Relaxed structures from a DFT study of BOC(CH3)(CHC(CH3)(O)) adsorbed on Co(0001)

They can include metastable forms and reference structures, such as a clean host or a free molecule. Learned potentials proposed many of the starting structures, and made any amorphous part.

A slab (BC5Co64H7O2, net moment 102 μB), relaxed in rev-vdW-DF2 with the first 32 atoms held:
79
Lattice="9.913 0 0 -4.9565 8.5849 0 0 0 22.5" pbc="T T F"
Co 0 1.431 6
Co 2.478 1.431 6
Co 4.957 1.431 6
Co 7.435 1.431 6
Co -1.239 3.577 6
Co 1.239 3.577 6
Co 3.717 3.577 6
Co 6.196 3.577 6
Co -2.478 5.723 6
Co 0 5.723 6
Co 2.478 5.723 6
Co 4.957 5.723 6
Co -3.717 7.87 6
Co -1.239 7.87 6
Co 1.239 7.87 6
Co 3.717 7.87 6
Co 1.239 0.715 8.001
Co 3.717 0.715 8.001
Co 6.196 0.715 8.001
Co 8.674 0.715 8.001
Co 0 2.862 8.001
Co 2.478 2.862 8.001
Co 4.957 2.862 8.001
Co 7.435 2.862 8.001
Co -1.239 5.008 8.001
Co 1.239 5.008 8.001
Co 3.717 5.008 8.001
Co 6.196 5.008 8.001
Co -2.478 7.154 8.001
Co 0 7.154 8.001
Co 2.478 7.154 8.001
Co 4.957 7.154 8.001
Co 2.492 1.434 10.04
Co 4.949 1.422 10.034
Co 7.429 1.429 10.03
Co -0.011 1.463 10.037
Co 3.743 3.586 10.02
Co 6.209 3.578 10.032
Co -2.474 5.721 10.044
Co 0.008 5.724 10.025
Co 4.953 5.716 10.033
Co -3.709 7.846 9.998
Co -1.247 7.875 10.038
Co 1.235 7.864 10.027
Co 3.72 7.868 10.024
Co -1.216 3.569 10.051
Co 1.227 3.57 10.051
Co 2.474 5.703 10.066
Co 1.192 0.665 11.914
Co 6.18 0.706 11.97
Co 8.664 0.71 11.959
Co 5.016 2.825 11.959
Co 7.449 2.847 11.968
Co 2.561 2.905 11.967
Co -1.253 5.007 11.968
Co 1.177 5.034 12.041
Co 3.742 5.011 12.048
Co 6.202 5.003 11.972
Co -2.494 7.157 11.987
Co -0.025 7.185 11.96
Co 2.467 7.172 11.956
Co 4.949 7.151 11.952
Co 3.693 0.713 12.095
Co 0.026 2.824 12.187
B 2.327 1.443 13.351
O 2.892 4.172 13.63
C 0.513 3.986 14.001
C 1.734 4.784 13.977
C 0.422 2.541 14.157
H -0.353 4.527 14.401
O 1.638 1.82 14.464
H 2.655 6.64 14.573
H 9.053 0.922 14.774
H 8.283 2.531 14.837
C 1.863 5.954 14.915
C -0.692 1.985 15.006
H 0.92 6.512 14.995
H 2.144 5.582 15.918
H -0.412 2.061 16.073

A slab (BC5Co64H7O2, net moment 102.5 μB), relaxed in rev-vdW-DF2 with the first 32 atoms held:
79
Lattice="9.913 0 0 -4.9565 8.5849 0 0 0 22.5" pbc="T T F"
Co 0 1.431 6
Co 2.478 1.431 6
Co 4.957 1.431 6
Co 7.435 1.431 6
Co -1.239 3.577 6
Co 1.239 3.577 6
Co 3.717 3.577 6
Co 6.196 3.577 6
Co -2.478 5.723 6
Co 0 5.723 6
Co 2.478 5.723 6
Co 4.957 5.723 6
Co -3.717 7.87 6
Co -1.239 7.87 6
Co 1.239 7.87 6
Co 3.717 7.87 6
Co 1.239 0.715 8.001
Co 3.717 0.715 8.001
Co 6.196 0.715 8.001
Co 8.674 0.715 8.001
Co 0 2.862 8.001
Co 2.478 2.862 8.001
Co 4.957 2.862 8.001
Co 7.435 2.862 8.001
Co -1.239 5.008 8.001
Co 1.239 5.008 8.001
Co 3.717 5.008 8.001
Co 6.196 5.008 8.001
Co -2.478 7.154 8.001
Co 0 7.154 8.001
Co 2.478 7.154 8.001
Co 4.957 7.154 8.001
Co 0.008 1.43 10.036
Co 2.471 1.42 10.035
Co 4.965 1.448 10.033
Co 7.443 1.426 10.026
Co -1.242 3.573 10.038
Co 1.22 3.578 9.999
Co -2.481 5.715 10.044
Co 0 5.721 10.026
Co 2.496 5.708 10.036
Co -1.244 7.853 10.001
Co 1.238 7.866 10.019
Co 3.733 7.862 10.049
Co 3.753 3.581 10.059
Co 6.185 3.575 10.075
Co 4.963 5.726 10.055
Co -3.721 7.865 10.057
Co 3.737 0.676 11.945
Co 2.443 2.918 11.921
Co 2.447 7.162 11.949
Co 6.212 0.698 11.953
Co 8.69 0.721 11.973
Co 7.454 2.844 11.968
Co 0.001 2.86 11.985
Co -1.226 5.004 11.974
Co 1.226 5.01 11.95
Co 6.258 4.995 12.022
Co -2.439 7.175 11.97
Co 0 7.153 11.959
Co 4.944 7.204 12.049
Co 1.242 0.726 12.077
Co 4.961 2.79 12.109
Co 3.68 4.969 12.062
B 2.576 1.511 13.335
O 5.017 5.666 13.473
C 4.156 4.713 13.991
C 4.876 3.45 14.275
H 5.944 3.584 14.489
O 2.999 1.95 14.58
C 4.366 2.218 14.622
H 2.705 6.162 14.667
H 4.926 0.157 14.819
C 3.148 5.211 14.995
H 2.349 4.47 15.13
H 6.246 1.323 15.157
C 5.169 1.136 15.26
H 3.649 5.367 15.97
H 4.913 1.091 16.334

A slab (BC5Co64H7O2, net moment 102.1 μB), relaxed in rev-vdW-DF2 with the first 32 atoms held:
79
Lattice="9.913 0 0 -4.9565 8.5849 0 0 0 22.5" pbc="T T F"
Co 0 1.431 6
Co 2.478 1.431 6
Co 4.957 1.431 6
Co 7.435 1.431 6
Co -1.239 3.577 6
Co 1.239 3.577 6
Co 3.717 3.577 6
Co 6.196 3.577 6
Co -2.478 5.723 6
Co 0 5.723 6
Co 2.478 5.723 6
Co 4.957 5.723 6
Co -3.717 7.87 6
Co -1.239 7.87 6
Co 1.239 7.87 6
Co 3.717 7.87 6
Co 1.239 0.715 8.001
Co 3.717 0.715 8.001
Co 6.196 0.715 8.001
Co 8.674 0.715 8.001
Co 0 2.862 8.001
Co 2.478 2.862 8.001
Co 4.957 2.862 8.001
Co 7.435 2.862 8.001
Co -1.239 5.008 8.001
Co 1.239 5.008 8.001
Co 3.717 5.008 8.001
Co 6.196 5.008 8.001
Co -2.478 7.154 8.001
Co 0 7.154 8.001
Co 2.478 7.154 8.001
Co 4.957 7.154 8.001
Co 0.002 1.436 10.034
Co 2.488 1.432 10.042
Co 4.972 1.417 10.022
Co -1.243 3.56 10.025
Co 1.241 3.584 10.047
Co 3.726 3.57 10.032
Co 6.205 3.578 10.029
Co -2.469 5.735 10.043
Co 0.012 5.707 10.039
Co 2.472 5.7 10.028
Co 4.96 5.72 10.023
Co -3.706 7.865 10.04
Co -1.249 7.893 10.041
Co 3.739 7.883 9.985
Co 7.413 1.405 10.061
Co 1.224 7.884 10.065
Co 2.55 7.138 11.905
Co 1.23 0.735 11.957
Co 8.679 0.701 11.96
Co 7.426 2.834 11.965
Co 0.011 2.869 11.98
Co 2.468 2.898 11.971
Co 4.968 2.864 11.953
Co -1.245 4.929 11.956
Co 3.726 5.005 11.978
Co 6.192 5.001 11.96
Co -0.071 7.079 11.991
Co 4.964 7.15 11.951
Co 3.716 0.792 12.055
Co 1.261 5.046 12.103
Co -2.508 7.129 12.052
Co 6.202 0.671 12.205
B 1.331 6.675 13.367
O -1.337 7.392 13.618
C 3.63 0.125 13.957
C 4.909 0.829 14.007
C 6.225 0.235 14.19
H 4.831 1.848 14.405
H 1.553 0.196 14.546
O 1.324 7.414 14.51
H 8.253 0.613 14.813
C 2.533 0.558 14.898
H 7.193 2.05 14.853
C 7.234 0.967 15.034
H 2.498 1.652 14.995
H 2.721 0.117 15.894
H 7.027 0.768 16.102

A slab (BC5Co64H7O2, net moment 102.7 μB), relaxed in rev-vdW-DF2 with the first 32 atoms held:
79
Lattice="9.913 0 0 -4.9565 8.5849 0 0 0 22.5" pbc="T T F"
Co 0 1.431 6
Co 2.478 1.431 6
Co 4.957 1.431 6
Co 7.435 1.431 6
Co -1.239 3.577 6
Co 1.239 3.577 6
Co 3.717 3.577 6
Co 6.196 3.577 6
Co -2.478 5.723 6
Co 0 5.723 6
Co 2.478 5.723 6
Co 4.957 5.723 6
Co -3.717 7.87 6
Co -1.239 7.87 6
Co 1.239 7.87 6
Co 3.717 7.87 6
Co 1.239 0.715 8.001
Co 3.717 0.715 8.001
Co 6.196 0.715 8.001
Co 8.674 0.715 8.001
Co 0 2.862 8.001
Co 2.478 2.862 8.001
Co 4.957 2.862 8.001
Co 7.435 2.862 8.001
Co -1.239 5.008 8.001
Co 1.239 5.008 8.001
Co 3.717 5.008 8.001
Co 6.196 5.008 8.001
Co -2.478 7.154 8.001
Co 0 7.154 8.001
Co 2.478 7.154 8.001
Co 4.957 7.154 8.001
Co -0.005 1.433 10.022
Co 2.496 1.423 10.041
Co 4.957 1.424 10.039
Co 7.448 1.416 10.047
Co -1.229 3.568 10.043
Co 1.237 3.567 10.044
Co 3.725 3.579 10.03
Co 6.19 3.57 10.026
Co -2.478 5.704 9.998
Co 0.005 5.72 10.027
Co 2.482 5.717 10.032
Co 4.96 5.735 10.046
Co -1.226 7.879 10.029
Co 1.246 7.863 10.03
Co -3.727 7.869 10.051
Co 3.731 7.875 10.069
Co -2.444 7.113 11.931
Co 1.276 0.731 11.996
Co 6.176 0.704 11.967
Co 4.948 2.847 11.979
Co -0.018 2.909 12.029
Co 2.519 2.881 11.967
Co 7.395 2.873 11.952
Co -1.241 5.013 11.961
Co 1.236 5.008 11.97
Co 3.715 5.005 11.966
Co 6.206 5 11.958
Co -0.001 7.149 11.985
Co 2.462 7.14 11.962
Co 3.713 0.694 12.079
Co 8.636 0.689 12.075
Co 4.963 7.117 12.079
B -2.512 8.461 13.394
O 0.074 1.455 13.463
C 9.057 0.639 14.043
C 4.536 7.868 14.418
H 7.749 2.278 14.559
H 3.717 7.201 14.702
O -2.989 8.211 14.659
H -3.084 5.559 14.793
C -4.124 7.422 14.759
C 8.078 1.312 14.972
H 7.193 0.679 15.129
H 5.157 5.48 15.433
C 6.063 6.096 15.378
H 8.562 1.489 15.95
H -3.442 6.245 16.392

A slab (BC5Co64H7O2, net moment 102 μB), relaxed in rev-vdW-DF2 with the first 32 atoms held:
79
Lattice="9.913 0 0 -4.9565 8.5849 0 0 0 22.5" pbc="T T F"
Co 0 1.431 6
Co 2.478 1.431 6
Co 4.957 1.431 6
Co 7.435 1.431 6
Co -1.239 3.577 6
Co 1.239 3.577 6
Co 3.717 3.577 6
Co 6.196 3.577 6
Co -2.478 5.723 6
Co 0 5.723 6
Co 2.478 5.723 6
Co 4.957 5.723 6
Co -3.717 7.87 6
Co -1.239 7.87 6
Co 1.239 7.87 6
Co 3.717 7.87 6
Co 1.239 0.715 8.001
Co 3.717 0.715 8.001
Co 6.196 0.715 8.001
Co 8.674 0.715 8.001
Co 0 2.862 8.001
Co 2.478 2.862 8.001
Co 4.957 2.862 8.001
Co 7.435 2.862 8.001
Co -1.239 5.008 8.001
Co 1.239 5.008 8.001
Co 3.717 5.008 8.001
Co 6.196 5.008 8.001
Co -2.478 7.154 8.001
Co 0 7.154 8.001
Co 2.478 7.154 8.001
Co 4.957 7.154 8.001
Co 0.002 1.431 10.033
Co 2.493 1.415 10.045
Co 7.437 1.432 10.028
Co -1.242 3.587 10.039
Co 1.229 3.573 9.997
Co 3.72 3.577 10.025
Co 6.201 3.578 10.018
Co 2.485 5.726 10.02
Co 4.957 5.727 10.023
Co -3.713 7.862 10.02
Co 1.234 7.863 10.029
Co 3.715 7.875 10.028
Co 4.94 1.421 10.062
Co -2.465 5.737 10.07
Co -0.003 5.722 10.054
Co -1.236 7.876 10.07
Co 1.297 4.969 11.941
Co 1.225 0.726 11.967
Co 6.214 0.712 11.959
Co 8.675 0.717 11.969
Co 0.008 2.858 11.959
Co 2.464 2.883 11.954
Co 4.968 2.885 11.992
Co 7.428 2.859 11.964
Co 3.73 4.998 11.987
Co 6.182 4.998 11.952
Co 0.052 7.103 12.021
Co 2.492 7.142 11.958
Co 4.929 7.145 11.95
Co -1.213 4.986 12.06
Co -2.548 7.191 12.053
Co 3.771 0.698 12.18
B 3.647 2.327 13.412
O -0.921 6.203 13.638
C -2.093 6.803 13.99
C -2.149 8.252 14.014
C 3.959 0.545 14.19
H 1.862 0.086 14.381
H 6.786 4.976 14.51
H 0.579 7.694 14.628
H 6.04 0.827 14.673
O 3.582 1.874 14.691
C 5.221 0.124 14.896
C -3 6.005 14.887
H 5.925 6.475 14.977
H -2.546 5.941 15.893
H 5.031 0.164 15.984
